Relaxed structures from a DFT study of interstitial Co at the 30° Shockley partial in Si (Fd-3m)

They can include metastable forms and reference structures, such as a clean host or a free molecule. Learned potentials proposed many of the starting structures, and made any amorphous part.

The defect in the perfect supercell (CoSi576, charge -1), relaxed in r2SCAN:
577
Lattice="20.0042 -18.8602 0 20.0042 18.8602 0 0 0 15.3993" pbc="T T T"
Si 20.005 -16.502 0.002
Si 22.228 -15.715 0.002
Si 15.558 -13.359 0.002
Si 22.229 -13.358 0.003
Si 17.781 -12.573 0.001
Si 11.113 -10.216 0.002
Si 17.783 -10.216 0.001
Si 24.468 -10.213 -0.001
Si 13.335 -9.43 0.002
Si 20.006 -9.431 0
Si 13.335 -7.072 0.002
Si 20.005 -7.073 0.001
Si 26.675 -7.092 -0.001
Si 8.889 -6.285 0.003
Si 15.558 -6.286 0.002
Si 22.228 -6.288 0
Si 8.89 -3.927 0.003
Si 15.558 -3.929 0.003
Si 22.227 -3.93 0.001
Si 28.893 -3.932 0.003
Si 35.562 -3.931 0.002
Si 4.444 -3.141 0.003
Si 11.113 -3.142 0.004
Si 17.781 -3.143 0.002
Si 24.45 -3.145 0
Si 31.116 -3.145 0.002
Si 4.446 -0.784 0.002
Si 11.113 -0.785 0.004
Si 17.78 -0.785 0.003
Si 24.449 -0.787 0.002
Si 31.117 -0.788 0.002
Si 37.786 -0.786 0.003
Si -0.001 0.001 0.002
Si 6.668 0.005 0.002
Si 13.338 -0.004 0.008
Si 20.003 0.001 0.002
Si 26.671 0 0.001
Si 33.339 -0.001 0.002
Si 6.669 2.362 0.001
Si 13.339 2.351 0.01
Si 20.003 2.358 0.003
Si 26.671 2.357 0.002
Si 33.34 2.357 0.002
Si 8.896 3.136 0.015
Si 15.559 3.143 0.007
Si 22.225 3.144 0.003
Si 28.894 3.143 0.002
Si 35.562 3.143 0.002
Si 8.877 5.487 0.017
Si 15.566 5.5 0.01
Si 22.225 5.502 0.003
Si 28.894 5.501 0.002
Si 17.786 6.286 0.008
Si 24.448 6.288 0.003
Si 31.116 6.287 0.002
Si 17.78 8.644 0.004
Si 24.448 8.645 0.003
Si 11.121 8.661 0.017
Si 13.345 9.427 0.014
Si 20.002 9.43 0.004
Si 26.671 9.431 0.003
Si 13.332 11.785 0.001
Si 20.002 11.788 0.003
Si 26.671 11.789 0.003
Si 15.554 12.572 0.002
Si 22.224 12.574 0.003
Si 22.226 14.932 0.003
Si 17.779 15.717 0.003
Si 18.892 -15.716 1.927
Si 18.892 -13.359 1.927
Si 25.562 -13.356 1.922
Si 14.446 -12.573 1.927
Si 21.114 -12.573 1.925
Si 14.447 -10.216 1.927
Si 21.119 -10.215 1.925
Si 27.788 -10.219 1.925
Si 10.001 -9.429 1.927
Si 16.67 -9.43 1.926
Si 23.343 -9.431 1.918
Si 10.001 -7.072 1.928
Si 16.67 -7.073 1.927
Si 23.339 -7.073 1.925
Si 30.003 -7.075 1.922
Si 12.224 -6.286 1.928
Si 18.893 -6.287 1.926
Si 25.562 -6.291 1.918
Si 32.226 -6.29 1.927
Si 5.556 -3.928 1.928
Si 12.224 -3.929 1.929
Si 18.892 -3.929 1.927
Si 25.56 -3.933 1.925
Si 32.227 -3.932 1.927
Si 7.779 -3.141 1.928
Si 14.448 -3.146 1.93
Si 21.115 -3.143 1.926
Si 27.782 -3.143 1.925
Si 34.449 -3.145 1.927
Si 1.112 -0.785 1.927
Si 7.779 -0.783 1.927
Si 14.448 -0.789 1.931
Si 21.114 -0.786 1.927
Si 27.782 -0.786 1.927
Si 34.451 -0.787 1.927
Si 3.334 0.002 1.927
Si 10.004 -0.003 1.933
Si 16.67 0 1.93
Si 23.337 0 1.926
Si 30.005 -0.001 1.927
Si 36.673 0 1.927
Si 3.336 2.36 1.927
Si 10.004 2.351 1.937
Si 16.67 2.357 1.931
Si 23.337 2.358 1.927
Si 30.005 2.357 1.927
Si 36.674 2.357 1.927
Si 5.559 3.146 1.927
Si 12.223 3.15 1.927
Si 18.893 3.144 1.93
Si 25.56 3.144 1.927
Si 32.228 3.143 1.927
Si 12.211 5.51 1.906
Si 18.896 5.502 1.931
Si 25.56 5.502 1.927
Si 32.228 5.501 1.927
Si 7.783 6.285 1.938
Si 14.441 6.286 1.927
Si 21.117 6.287 1.93
Si 27.782 6.287 1.927
Si 14.454 8.644 1.937
Si 21.115 8.645 1.929
Si 27.783 8.645 1.927
Si 10.005 9.427 1.938
Si 16.674 9.429 1.934
Si 23.337 9.431 1.928
Si 16.668 11.787 1.927
Si 23.337 11.789 1.928
Si 18.89 12.574 1.928
Si 25.559 12.575 1.928
Si 18.892 14.931 1.928
Si 21.114 15.718 1.928
Si 24.449 -12.573 3.846
Si 24.45 -10.214 3.847
Si 20.004 -9.43 3.849
Si 26.674 -9.432 3.847
Si 26.67 -7.074 3.847
Si 22.227 -6.287 3.849
Si 28.893 -6.287 3.847
Si 24.449 -3.144 3.849
Si 11.114 6.287 3.846
Si 20.005 -16.502 3.852
Si 22.227 -15.715 3.852
Si 15.557 -13.359 3.852
Si 22.226 -13.357 3.85
Si 17.779 -12.573 3.851
Si 11.112 -10.216 3.852
Si 17.781 -10.216 3.851
Si 13.335 -9.43 3.852
Si 13.335 -7.073 3.853
Si 20.004 -7.073 3.851
Si 8.89 -6.285 3.853
Si 15.558 -6.288 3.852
Si 8.89 -3.928 3.853
Si 15.559 -3.931 3.854
Si 22.226 -3.929 3.851
Si 28.892 -3.93 3.85
Si 35.561 -3.93 3.853
Si 4.445 -3.141 3.853
Si 11.114 -3.145 3.855
Si 17.781 -3.144 3.852
Si 31.116 -3.145 3.852
Si 4.446 -0.784 3.853
Si 11.114 -0.788 3.857
Si 17.781 -0.786 3.854
Si 24.448 -0.786 3.851
Si 31.116 -0.787 3.852
Si 37.785 -0.786 3.852
Si -0.001 0.001 3.852
Si 6.668 0.003 3.853
Si 13.335 0.003 3.853
Si 20.004 0 3.853
Si 26.67 0.002 3.851
Si 33.339 -0.001 3.852
Si 6.669 2.361 3.853
Si 13.333 2.362 3.853
Si 20.004 2.358 3.854
Si 26.67 2.359 3.852
Si 33.339 2.357 3.852
Si 8.893 3.144 3.859
Si 15.557 3.144 3.855
Si 22.226 3.144 3.853
Si 28.894 3.143 3.852
Si 35.562 3.143 3.852
Si 8.89 5.502 3.86
Si 15.554 5.502 3.853
Si 22.228 5.502 3.854
Si 28.894 5.501 3.852
Si 17.778 6.287 3.853
Si 24.45 6.288 3.853
Si 31.116 6.287 3.852
Si 11.112 8.645 3.86
Si 17.784 8.645 3.857
Si 24.449 8.645 3.853
Si 13.336 9.428 3.859
Si 20.005 9.43 3.856
Si 26.672 9.431 3.853
Si 13.333 11.786 3.853
Si 20.003 11.788 3.853
Si 26.671 11.789 3.853
Si 15.556 12.572 3.853
Si 22.225 12.575 3.853
Si 22.226 14.932 3.853
Si 17.78 15.716 3.853
Si 18.892 -15.716 5.777
Si 18.89 -13.359 5.775
Si 25.559 -13.356 5.773
Si 14.445 -12.574 5.777
Si 21.112 -12.573 5.774
Si 14.446 -10.216 5.777
Si 21.115 -10.215 5.774
Si 27.781 -10.214 5.776
Si 10.001 -9.429 5.777
Si 16.668 -9.431 5.776
Si 23.339 -9.43 5.773
Si 10.001 -7.072 5.778
Si 16.669 -7.073 5.777
Si 23.337 -7.072 5.774
Si 30.002 -7.073 5.773
Si 12.225 -6.287 5.778
Si 18.892 -6.287 5.776
Si 25.561 -6.287 5.773
Si 32.226 -6.289 5.779
Si 5.556 -3.927 5.778
Si 12.225 -3.93 5.78
Si 18.892 -3.929 5.777
Si 25.559 -3.93 5.774
Si 32.227 -3.932 5.777
Si 7.779 -3.141 5.778
Si 14.447 -3.143 5.777
Si 21.115 -3.143 5.776
Si 27.781 -3.141 5.774
Si 34.449 -3.145 5.778
Si 1.111 -0.785 5.777
Si 7.779 -0.783 5.779
Si 14.446 -0.785 5.778
Si 21.115 -0.785 5.777
Si 27.781 -0.784 5.775
Si 34.45 -0.787 5.777
Si 3.334 0.002 5.778
Si 10.002 0.002 5.781
Si 16.669 0.001 5.778
Si 23.337 0.002 5.776
Si 30.005 -0.001 5.777
Si 36.673 0 5.777
Si 3.335 2.36 5.778
Si 10 2.36 5.786
Si 16.668 2.358 5.78
Si 23.337 2.359 5.777
Si 30.005 2.357 5.777
Si 36.674 2.357 5.777
Si 5.558 3.146 5.779
Si 12.224 3.145 5.781
Si 18.892 3.144 5.778
Si 25.56 3.145 5.777
Si 32.228 3.143 5.777
Si 12.221 5.503 5.774
Si 18.891 5.502 5.778
Si 25.561 5.502 5.778
Si 32.227 5.501 5.777
Si 7.779 6.288 5.779
Si 14.445 6.287 5.781
Si 21.114 6.287 5.778
Si 27.783 6.287 5.778
Si 14.444 8.645 5.786
Si 21.116 8.645 5.78
Si 27.783 8.645 5.778
Si 10.001 9.43 5.779
Si 16.668 9.429 5.781
Si 23.338 9.431 5.779
Si 16.668 11.787 5.779
Si 23.337 11.789 5.778
Si 18.89 12.573 5.778
Si 25.56 12.575 5.778
Si 18.892 14.931 5.778
Si 21.114 15.718 5.778
Si 20.006 -16.502 7.702
Si 22.228 -15.715 7.703
Si 15.557 -13.36 7.701
Si 22.224 -13.357 7.698
Si 17.779 -12.574 7.701
Si 24.445 -12.572 7.697
Si 11.113 -10.216 7.702
Si 17.779 -10.216 7.7
Si 24.45 -10.214 7.698
Si 13.336 -9.43 7.702
Si 20.001 -9.43 7.699
Si 26.674 -9.432 7.705
Si 13.336 -7.073 7.703
Si 20.003 -7.073 7.7
Si 26.67 -7.074 7.698
Si 8.89 -6.285 7.703
Si 15.558 -6.287 7.702
Si 22.226 -6.286 7.699
Si 28.891 -6.283 7.697
Si 8.89 -3.927 7.703
Si 15.558 -3.929 7.702
Si 22.226 -3.929 7.7
Si 28.891 -3.928 7.698
Si 35.561 -3.931 7.703
Si 4.445 -3.141 7.703
Si 11.113 -3.141 7.704
Si 17.781 -3.143 7.702
Si 24.448 -3.141 7.699
Si 31.116 -3.146 7.703
Si 4.446 -0.783 7.703
Si 11.112 -0.783 7.707
Si 17.78 -0.785 7.703
Si 24.448 -0.784 7.7
Si 31.116 -0.788 7.702
Si 37.785 -0.786 7.702
Si -0.001 0.001 7.703
Si 6.668 0.004 7.704
Si 13.335 0.001 7.703
Si 20.003 0.001 7.702
Si 26.671 0.002 7.701
Si 33.339 -0.001 7.702
Si 6.669 2.362 7.705
Si 13.334 2.358 7.706
Si 20.003 2.358 7.703
Si 26.671 2.359 7.702
Si 33.339 2.357 7.702
Si 8.892 3.149 7.712
Si 15.557 3.145 7.704
Si 22.226 3.144 7.703
Si 28.894 3.143 7.702
Si 35.562 3.143 7.702
Si 8.881 5.506 7.704
Si 15.557 5.502 7.706
Si 22.226 5.502 7.703
Si 28.894 5.501 7.703
Si 11.102 6.295 7.692
Si 17.78 6.287 7.703
Si 24.448 6.288 7.703
Si 31.117 6.287 7.702
Si 17.778 8.645 7.707
Si 24.449 8.645 7.704
Si 11.105 8.652 7.705
Si 13.331 9.427 7.712
Si 20.002 9.43 7.704
Si 26.672 9.431 7.703
Si 13.332 11.785 7.705
Si 20.002 11.788 7.703
Si 26.671 11.789 7.703
Si 15.555 12.572 7.704
Si 22.225 12.574 7.703
Si 22.226 14.932 7.703
Si 17.779 15.716 7.703
Si 18.892 -15.717 9.627
Si 18.891 -13.359 9.625
Si 25.562 -13.353 9.617
Si 14.447 -12.574 9.627
Si 21.113 -12.573 9.624
Si 14.447 -10.216 9.627
Si 21.113 -10.215 9.622
Si 27.784 -10.216 9.629
Si 10.001 -9.429 9.627
Si 16.67 -9.43 9.626
Si 23.334 -9.43 9.621
Si 10.001 -7.071 9.628
Si 16.67 -7.073 9.627
Si 23.337 -7.072 9.622
Si 30.001 -7.076 9.617
Si 12.224 -6.286 9.628
Si 18.893 -6.287 9.626
Si 25.559 -6.283 9.621
Si 32.225 -6.294 9.632
Si 5.556 -3.927 9.628
Si 12.224 -3.928 9.628
Si 18.892 -3.929 9.627
Si 25.558 -3.928 9.623
Si 32.227 -3.936 9.628
Si 7.779 -3.14 9.628
Si 14.447 -3.142 9.627
Si 21.115 -3.143 9.626
Si 27.781 -3.142 9.624
Si 34.449 -3.146 9.628
Si 1.112 -0.784 9.627
Si 7.78 -0.783 9.629
Si 14.446 -0.785 9.628
Si 21.114 -0.786 9.627
Si 27.782 -0.785 9.625
Si 34.45 -0.788 9.627
Si 3.335 0.003 9.628
Si 10 0.009 9.63
Si 16.669 0.001 9.628
Si 23.337 0 9.627
Si 30.005 -0.001 9.627
Si 36.673 -0.001 9.627
Si 3.339 2.361 9.628
Si 9.995 2.368 9.646
Si 16.668 2.359 9.63
Si 23.337 2.358 9.627
Si 30.005 2.357 9.627
Si 36.674 2.357 9.627
Si 5.562 3.149 9.632
Si 12.219 3.149 9.627
Si 18.891 3.144 9.628
Si 25.56 3.144 9.627
Si 32.228 3.143 9.627
Si 12.215 5.508 9.611
Si 18.891 5.502 9.629
Si 25.56 5.502 9.627
Si 32.228 5.501 9.627
Si 7.778 6.287 9.63
Si 14.441 6.29 9.627
Si 21.114 6.287 9.628
Si 27.782 6.287 9.627
Si 14.435 8.647 9.645
Si 21.114 8.645 9.629
Si 27.783 8.645 9.628
Si 10.002 9.431 9.63
Si 16.66 9.429 9.63
Si 23.336 9.431 9.628
Si 16.667 11.786 9.629
Si 23.337 11.789 9.628
Si 18.889 12.573 9.628
Si 25.559 12.575 9.628
Si 18.892 14.931 9.628
Si 21.114 15.718 9.628
Si 22.227 -13.357 11.548
Si 24.446 -12.565 11.537
Si 24.45 -10.208 11.542
Si 26.665 -7.076 11.542
Si 28.885 -6.287 11.537
Si 28.892 -3.931 11.548
Si 11.159 6.254 11.546
Si 20.006 -16.501 11.552
Si 22.228 -15.715 11.552
Si 15.559 -13.359 11.552
Si 17.781 -12.573 11.551
Si 11.113 -10.216 11.552
Si 17.783 -10.216 11.551
Si 13.336 -9.43 11.552
Si 20.006 -9.431 11.551
Si 26.671 -9.429 11.551
Si 13.335 -7.072 11.552
Si 20.005 -7.073 11.551
Si 8.89 -6.285 11.552
Si 15.558 -6.287 11.552
Si 22.228 -6.288 11.55
Si 8.89 -3.927 11.553
Si 15.558 -3.929 11.552
Si 22.227 -3.93 11.551
Si 35.561 -3.933 11.552
Si 4.444 -3.14 11.552
Si 11.113 -3.14 11.553
Si 17.781 -3.143 11.552
Si 24.45 -3.145 11.551
Si 31.116 -3.146 11.552
Si 4.448 -0.782 11.552
Si 11.111 -0.782 11.553
Si 17.78 -0.785 11.553
Si 24.449 -0.787 11.552
Si 31.116 -0.789 11.552
Si 37.785 -0.786 11.552
Si -0.001 0.001 11.552
Si 6.669 0.01 11.551
Si 13.334 0.004 11.552
Si 20.003 0.001 11.552
Si 26.671 0 11.552
Si 33.339 -0.001 11.552
Si 6.685 2.369 11.555
Si 13.332 2.362 11.553
Si 20.002 2.358 11.553
Si 26.671 2.357 11.552
Si 33.34 2.357 11.552
Si 15.555 3.146 11.554
Si 22.225 3.144 11.552
Si 28.894 3.143 11.552
Si 35.562 3.143 11.552
Si 8.901 3.185 11.571
Si 8.89 5.536 11.554
Si 15.553 5.503 11.553
Si 22.226 5.502 11.552
Si 28.894 5.501 11.552
Si 17.777 6.287 11.552
Si 24.448 6.288 11.552
Si 31.117 6.287 11.552
Si 11.08 8.633 11.554
Si 17.777 8.645 11.553
Si 24.448 8.645 11.553
Si 13.3 9.407 11.571
Si 20 9.43 11.553
Si 26.671 9.431 11.552
Si 13.331 11.768 11.555
Si 20.002 11.788 11.553
Si 26.671 11.789 11.552
Si 15.55 12.569 11.551
Si 22.224 12.574 11.552
Si 22.226 14.932 11.552
Si 17.778 15.716 11.552
Co 9.688 7.295 12.933
Si 27.799 -10.227 13.448
Si 18.893 -15.716 13.476
Si 18.895 -13.358 13.476
Si 25.55 -13.353 13.461
Si 14.446 -12.574 13.476
Si 21.117 -12.573 13.476
Si 14.447 -10.216 13.476
Si 21.121 -10.215 13.476
Si 10.001 -9.429 13.477
Si 16.67 -9.43 13.476
Si 23.346 -9.433 13.475
Si 30.027 -9.391 13.514
Si 10.001 -7.071 13.477
Si 16.67 -7.073 13.476
Si 23.341 -7.075 13.475
Si 29.996 -7.065 13.461
Si 12.224 -6.285 13.477
Si 18.893 -6.287 13.476
Si 25.565 -6.293 13.476
Si 32.224 -6.29 13.472
Si 5.556 -3.927 13.477
Si 12.224 -3.928 13.477
Si 18.892 -3.929 13.476
Si 25.561 -3.935 13.476
Si 32.229 -3.933 13.477
Si 7.779 -3.139 13.477
Si 14.447 -3.142 13.477
Si 21.115 -3.144 13.476
Si 27.783 -3.146 13.476
Si 34.45 -3.144 13.476
Si 1.111 -0.786 13.477
Si 7.78 -0.781 13.476
Si 14.445 -0.785 13.477
Si 21.114 -0.786 13.477
Si 27.782 -0.788 13.476
Si 34.452 -0.786 13.477
Si 3.333 0.001 13.477
Si 10.002 0.006 13.479
Si 16.669 0.001 13.478
Si 23.337 0 13.476
Si 30.005 -0.002 13.476
Si 36.674 0 13.477
Si 3.337 2.358 13.477
Si 10.004 2.363 13.483
Si 16.668 2.359 13.478
Si 23.337 2.358 13.477
Si 30.005 2.356 13.477
Si 36.675 2.358 13.477
Si 5.558 3.149 13.473
Si 12.23 3.135 13.488
Si 18.891 3.144 13.478
Si 25.559 3.144 13.477
Si 32.228 3.143 13.477
Si 12.244 5.487 13.474
Si 18.89 5.502 13.477
Si 25.56 5.502 13.477
Si 32.228 5.501 13.477
Si 7.749 6.254 13.514
Si 14.457 6.284 13.488
Si 21.113 6.287 13.477
Si 27.782 6.287 13.477
Si 14.442 8.64 13.483
Si 21.113 8.645 13.477
Si 27.783 8.645 13.477
Si 16.664 9.428 13.479
Si 23.336 9.431 13.477
Si 16.666 11.786 13.476
Si 23.337 11.789 13.477
Si 18.888 12.572 13.477
Si 25.559 12.575 13.477
Si 18.891 14.93 13.477
Si 21.113 15.717 13.477
Si 24.451 -12.57 15.395
Si 26.705 -9.453 15.378
Si 28.891 -6.29 15.395
Si 11.093 6.301 15.367
